Relaxed structures: I4/mcm Ta2B(101) on P63/mmc NiAs(10-11)

4 cells of Ta2B(101) on 4 of NiAs(10-11), with [10-1] along [1-210]; the film is strained by +2.1% and −4.7% in the plane and +0.7% along its normal. The learned potential PET-MAD placed the film on the substrate, for up to three pairs of terminations. DFT then relaxed up to 6 Å on each side of the interface, with the rest of the substrate held and the rest of the film rigid, and the same atoms of each slab alone.

The interface (40 As, 28 B, 40 Ni and 56 Ta atoms), relaxed in r2SCAN+rVV10:
164
Lattice="-7.1869 0 0 0 -11.7773 0 0 0 38.4" pbc="T T F"
As -3.595 -11.712 6.83
As -0.002 -11.712 6.83
As -5.392 -5.824 6.83
As -1.798 -5.824 6.83
As -3.595 -8.717 7.222
As -0.001 -8.717 7.222
As -5.391 -2.829 7.222
As -1.798 -2.829 7.222
Ni -5.392 -10.181 7.283
Ni -1.798 -10.181 7.283
Ni -3.595 -4.292 7.283
Ni -0.002 -4.292 7.283
Ni -3.597 -6.552 8.334
Ni -0.003 -6.552 8.334
Ni -5.394 -0.663 8.334
Ni -1.8 -0.663 8.334
As -5.389 -10.341 9.541
As -1.796 -10.341 9.541
As -7.186 -4.453 9.541
As -3.592 -4.453 9.541
Ni -7.186 -8.713 9.672
Ni -3.593 -8.713 9.672
Ni -5.389 -2.825 9.672
Ni -1.796 -2.825 9.672
As -5.391 -7.059 9.835
As -1.797 -7.059 9.835
As -3.594 -1.17 9.835
As 0 -1.17 9.835
Ni -3.595 -10.819 11.05
Ni -0.002 -10.819 11.05
Ni -5.392 -4.93 11.05
Ni -1.798 -4.93 11.05
As -3.594 -8.665 12.094
As 0 -8.665 12.094
As -5.39 -2.776 12.094
As -1.797 -2.776 12.094
Ni -5.39 -7.056 12.314
Ni -1.797 -7.056 12.314
Ni -3.594 -1.167 12.314
Ni 0 -1.167 12.314
As -5.39 -11.335 12.534
As -1.797 -11.335 12.534
As -3.594 -5.447 12.534
As 0 -5.447 12.534
Ni -5.374 -9.194 13.593
Ni -1.814 -9.205 13.606
Ni -3.572 -3.282 13.632
Ni -0.036 -3.265 13.628
As -5.396 -7.042 14.715
As -1.817 -7.025 14.701
As -0.005 -1.127 14.823
Ni -0.008 -5.414 14.894
As -3.562 -1.249 14.889
Ni -5.329 -11.333 14.977
Ni -1.883 -11.347 15.027
Ni -3.603 -5.43 14.982
As -7.182 -9.709 15.068
As -3.603 -9.718 15.123
As -5.41 -3.738 15.062
As -1.793 -3.692 15.243
Ni -0.04 -7.513 16.217
Ni -3.567 -7.728 16.297
Ni -5.445 -1.701 16.348
Ni -1.5 -1.63 16.616
As -3.439 -5.695 17.3
As -0.013 -5.194 17.276
Ni -5.13 -4.143 17.278
As -5.375 -11.363 17.423
Ni -0.083 -9.845 17.418
As -2 -11.258 17.472
Ni -1.993 -3.874 17.599
As -1.639 -8.229 17.769
As -5.6 -8.143 17.76
As -3.958 -2.411 18.173
Ni -0.082 -0.255 18.539
Ni -3.655 -8.663 18.625
Ni -7.179 -6.867 18.842
As -0.297 -2.5 18.764
Ni -3.743 -10.999 18.984
Ni -3.634 -4.772 19.248
Ta -5.909 -9.879 19.806
Ta -5.925 -4.155 19.846
Ta -2.28 -1.12 19.794
Ta -2.337 -6.856 19.912
Ta -1.59 -9.971 20.229
Ta -5.23 -1.128 20.304
B -3.79 -8.976 20.549
Ta -5.15 -7.032 20.47
Ta -1.583 -4.037 20.54
B -3.839 -3.091 20.521
B -0.208 -0.078 20.525
B -0.222 -5.936 20.577
Ta -3.742 -10.969 21.741
Ta -0.172 -8.015 21.733
Ta -0.147 -2.103 21.805
B -1.482 -0.087 21.84
B -5.073 -8.956 21.897
Ta -3.765 -5.066 21.871
B -5.091 -3.04 21.875
B -1.479 -5.982 21.965
Ta -6.598 -10.822 22.388
Ta -3 -7.901 22.436
Ta -3.028 -1.992 22.372
Ta -6.597 -4.945 22.451
Ta -1.671 -9.938 23.607
Ta -5.27 -7.01 23.618
Ta -1.686 -4.041 23.625
Ta -5.275 -1.103 23.603
B -6.758 -8.916 24.012
B -6.776 -3.016 24.046
B -3.175 -0.079 24.02
B -3.173 -5.977 24.059
Ta -4.557 -9.899 24.236
Ta -0.96 -6.945 24.248
Ta -0.971 -1.045 24.232
Ta -4.566 -3.988 24.258
Ta -6.738 -10.89 25.501
Ta -3.145 -7.946 25.501
Ta -6.738 -5.002 25.501
Ta -3.145 -2.057 25.501
B -0.986 -8.93 25.811
B -4.58 -5.985 25.811
B -0.986 -3.041 25.811
B -4.58 -0.097 25.811
Ta -2.422 -10.89 26.121
Ta -6.016 -7.945 26.121
Ta -2.422 -5.001 26.121
Ta -6.016 -2.057 26.121
Ta -4.607 -9.893 27.382
Ta -1.013 -6.948 27.382
Ta -4.607 -4.004 27.382
Ta -1.013 -1.06 27.382
B -2.379 -8.924 27.57
B -5.972 -5.979 27.57
B -2.379 -3.035 27.57
B -5.972 -0.091 27.57
Ta -0.276 -9.936 28.004
Ta -3.87 -6.992 28.004
Ta -0.276 -4.047 28.004
Ta -3.87 -1.103 28.004
Ta -2.543 -10.82 29.203
Ta -6.136 -7.875 29.203
Ta -2.543 -4.931 29.203
Ta -6.136 -1.987 29.203
B -4.055 -8.91 29.652
B -0.462 -5.965 29.652
B -4.055 -3.021 29.652
B -0.462 -0.077 29.652
Ta -5.381 -10.948 29.863
Ta -1.788 -8.004 29.863
Ta -5.381 -5.059 29.863
Ta -1.788 -2.115 29.863
Ta -0.35 -9.985 31.15
Ta -3.944 -7.04 31.15
Ta -0.35 -4.096 31.15
Ta -3.944 -1.152 31.15
B -5.334 -8.884 31.19
B -1.74 -5.94 31.19
B -5.334 -2.996 31.19
B -1.74 -0.051 31.19
Ta -3.248 -9.941 31.637
Ta -6.842 -6.996 31.637
Ta -3.248 -4.052 31.637
Ta -6.842 -1.107 31.637

The strained slab of I4/mcm Ta2B(101) alone (28 B and 56 Ta atoms), relaxed in r2SCAN+rVV10:
84
Lattice="-7.1869 0 0 0 -11.7773 0 0 0 25.6" pbc="T T F"
Ta -5.938 -9.983 6.973
Ta -2.344 -7.038 6.973
Ta -5.938 -4.094 6.973
Ta -2.344 -1.15 6.973
B -3.844 -8.97 7.443
B -0.25 -6.025 7.443
B -3.844 -3.081 7.443
B -0.25 -0.137 7.443
Ta -1.599 -10.038 7.464
Ta -5.193 -7.094 7.464
Ta -1.6 -4.149 7.464
Ta -5.193 -1.205 7.464
Ta -3.768 -11.001 8.725
Ta -0.174 -8.056 8.725
Ta -3.768 -5.112 8.725
Ta -0.174 -2.168 8.725
B -5.082 -8.974 8.952
B -1.488 -6.03 8.952
B -5.082 -3.086 8.952
B -1.488 -0.141 8.952
Ta -6.61 -10.884 9.404
Ta -3.017 -7.939 9.404
Ta -6.61 -4.995 9.404
Ta -3.017 -2.051 9.404
Ta -1.688 -9.996 10.591
Ta -5.281 -7.052 10.591
Ta -1.688 -4.107 10.591
Ta -5.281 -1.163 10.591
B -6.756 -8.971 10.997
B -3.163 -6.027 10.997
B -6.756 -3.083 10.997
B -3.163 -0.138 10.997
Ta -4.559 -9.955 11.232
Ta -0.966 -7.011 11.232
Ta -4.559 -4.066 11.232
Ta -0.966 -1.122 11.232
Ta -6.746 -10.949 12.49
Ta -3.152 -8.005 12.49
Ta -6.746 -5.061 12.49
Ta -3.152 -2.116 12.49
B -0.994 -8.988 12.799
B -4.587 -6.044 12.799
B -0.994 -3.1 12.799
B -4.587 -0.155 12.799
Ta -2.429 -10.948 13.109
Ta -6.023 -8.004 13.109
Ta -2.429 -5.06 13.109
Ta -6.023 -2.115 13.109
Ta -4.614 -9.951 14.37
Ta -1.021 -7.007 14.37
Ta -4.614 -4.063 14.37
Ta -1.021 -1.118 14.37
B -2.386 -8.982 14.559
B -5.98 -6.038 14.559
B -2.386 -3.094 14.559
B -5.98 -0.149 14.559
Ta -0.284 -9.995 14.992
Ta -3.877 -7.05 14.992
Ta -0.284 -4.106 14.992
Ta -3.877 -1.162 14.992
Ta -2.55 -10.878 16.192
Ta -6.144 -7.934 16.192
Ta -2.55 -4.99 16.192
Ta -6.144 -2.045 16.192
B -4.062 -8.968 16.64
B -0.469 -6.024 16.64
B -4.062 -3.08 16.64
B -0.469 -0.135 16.64
Ta -5.388 -11.007 16.852
Ta -1.795 -8.063 16.852
Ta -5.388 -5.118 16.852
Ta -1.795 -2.174 16.852
Ta -0.357 -10.043 18.138
Ta -3.951 -7.099 18.138
Ta -0.357 -4.155 18.138
Ta -3.951 -1.21 18.138
B -5.341 -8.943 18.178
B -1.748 -5.999 18.178
B -5.341 -3.054 18.178
B -1.748 -0.11 18.178
Ta -3.256 -9.999 18.625
Ta -6.849 -7.055 18.625
Ta -3.256 -4.111 18.625
Ta -6.849 -1.166 18.625

The interface (40 As, 28 B, 40 Ni and 56 Ta atoms), relaxed in r2SCAN+rVV10:
164
Lattice="-7.1869 0 0 0 -11.7773 0 0 0 38.4" pbc="T T F"
Ni -5.389 -7.946 6.746
Ni -1.796 -7.946 6.746
Ni -7.186 -2.057 6.746
Ni -3.593 -2.057 6.746
As -7.185 -11.676 7.172
As -3.591 -11.676 7.172
As -5.388 -5.787 7.172
As -1.795 -5.787 7.172
Ni -5.388 -10.278 7.691
Ni -1.795 -10.278 7.691
Ni -7.185 -4.389 7.691
Ni -3.591 -4.389 7.691
As -3.594 -8.752 7.782
As -0.001 -8.752 7.782
As -5.391 -2.863 7.782
As -1.797 -2.863 7.782
Ni -3.598 -6.554 8.85
Ni -0.004 -6.554 8.85
Ni -5.395 -0.666 8.85
Ni -1.801 -0.666 8.85
As -5.389 -10.348 10.026
As -1.795 -10.348 10.026
As -7.185 -4.459 10.026
As -3.592 -4.459 10.026
Ni -7.184 -8.693 10.183
Ni -3.591 -8.693 10.183
Ni -5.388 -2.805 10.183
Ni -1.794 -2.805 10.183
As -5.39 -7.078 10.381
As -1.797 -7.078 10.381
As -3.594 -1.189 10.381
As 0 -1.189 10.381
Ni -3.594 -10.823 11.5
Ni 0 -10.823 11.5
Ni -5.39 -4.934 11.5
Ni -1.797 -4.934 11.5
As -3.594 -8.665 12.601
As 0 -8.665 12.601
As -5.39 -2.776 12.601
As -1.797 -2.776 12.601
Ni -5.39 -7.056 12.821
Ni -1.797 -7.056 12.821
Ni -3.594 -1.167 12.821
Ni 0 -1.167 12.821
As -5.39 -11.335 13.041
As -1.797 -11.335 13.041
As -3.594 -5.447 13.041
As 0 -5.447 13.041
Ni -5.305 -9.209 14.143
Ni -3.582 -3.317 14.113
Ni -0.013 -3.298 14.136
Ni -1.871 -9.166 14.169
As -5.379 -6.935 15.147
As -1.786 -6.867 15.159
As -0.022 -1.182 15.299
Ni -1.777 -11.386 15.376
As -3.64 -1.248 15.436
Ni -5.422 -11.418 15.513
As -7.169 -9.675 15.473
Ni -3.645 -5.339 15.64
As -5.375 -3.557 15.634
Ni -7.142 -5.266 15.695
As -1.81 -3.701 15.69
As -3.602 -9.928 15.774
Ni -3.534 -7.746 16.505
Ni -0.008 -7.534 16.562
Ni -1.864 -1.64 17.01
Ni -5.366 -1.727 17.316
As -1.647 -11.108 17.719
Ni -5.337 -4.468 17.678
Ni -7.114 -9.64 17.802
As -5.429 -11.229 17.981
As -5.32 -7.942 18.043
As -3.519 -5.768 17.992
Ni -1.844 -4.069 18.009
As -1.787 -8.189 18.068
As -0.04 -5.589 18.138
Ni -3.5 -9.935 18.453
As -0.176 -2.212 18.5
As -3.459 -2.416 18.943
Ta -1.891 -6.321 19.936
Ta -1.972 -0.521 19.914
Ta -5.713 -9.48 20.001
Ta -5.621 -3.506 19.965
Ta -4.957 -6.331 20.29
Ta -1.338 -9.289 20.393
Ta -4.897 -0.495 20.399
B -3.535 -10.331 20.557
Ta -1.323 -3.488 20.563
B -7.121 -1.509 20.603
B -7.137 -7.444 20.668
B -3.556 -4.506 20.659
Ta -7.067 -11.282 21.848
Ta -3.494 -8.318 21.804
Ta -7.029 -5.415 21.884
Ta -3.478 -2.458 21.854
B -4.779 -10.392 21.98
B -1.204 -7.435 22.008
B -4.787 -4.484 22.014
B -1.202 -1.543 21.992
Ta -2.724 -11.409 22.458
Ta -6.298 -8.466 22.501
Ta -2.731 -5.533 22.484
Ta -6.311 -2.573 22.485
Ta -1.399 -9.36 23.677
Ta -4.986 -6.422 23.698
Ta -1.397 -3.471 23.683
Ta -4.985 -0.517 23.674
B -6.484 -10.38 24.104
B -2.885 -7.448 24.09
B -6.485 -4.49 24.115
B -2.886 -1.552 24.09
Ta -4.263 -9.409 24.306
Ta -0.684 -6.461 24.326
Ta -4.268 -3.526 24.318
Ta -0.681 -0.57 24.302
Ta -2.859 -11.35 25.571
Ta -6.453 -8.406 25.571
Ta -2.859 -5.461 25.571
Ta -6.453 -2.517 25.571
B -0.701 -10.367 25.88
B -4.294 -7.422 25.88
B -0.701 -4.478 25.88
B -4.294 -1.534 25.88
Ta -5.73 -11.351 26.19
Ta -2.137 -8.406 26.19
Ta -5.73 -5.462 26.19
Ta -2.137 -2.518 26.19
Ta -4.321 -9.403 27.451
Ta -0.728 -6.459 27.451
Ta -4.321 -3.515 27.451
Ta -0.728 -0.57 27.451
B -2.093 -10.372 27.64
B -5.687 -7.428 27.64
B -2.093 -4.484 27.64
B -5.687 -1.539 27.64
Ta -7.178 -9.36 28.073
Ta -3.584 -6.416 28.073
Ta -7.178 -3.472 28.073
Ta -3.584 -0.527 28.073
Ta -5.851 -11.421 29.273
Ta -2.257 -8.476 29.273
Ta -5.851 -5.532 29.273
Ta -2.257 -2.588 29.273
B -3.77 -10.386 29.721
B -0.176 -7.442 29.721
B -3.77 -4.498 29.721
B -0.176 -1.553 29.721
Ta -1.502 -11.292 29.933
Ta -5.095 -8.348 29.933
Ta -1.502 -5.404 29.933
Ta -5.095 -2.459 29.933
Ta -0.065 -9.311 31.219
Ta -3.658 -6.367 31.219
Ta -0.065 -3.423 31.219
Ta -3.658 -0.478 31.219
B -5.048 -10.412 31.259
B -1.455 -7.467 31.259
B -5.048 -4.523 31.259
B -1.455 -1.579 31.259
Ta -2.963 -9.355 31.706
Ta -6.556 -6.411 31.706
Ta -2.963 -3.467 31.706
Ta -6.556 -0.522 31.706
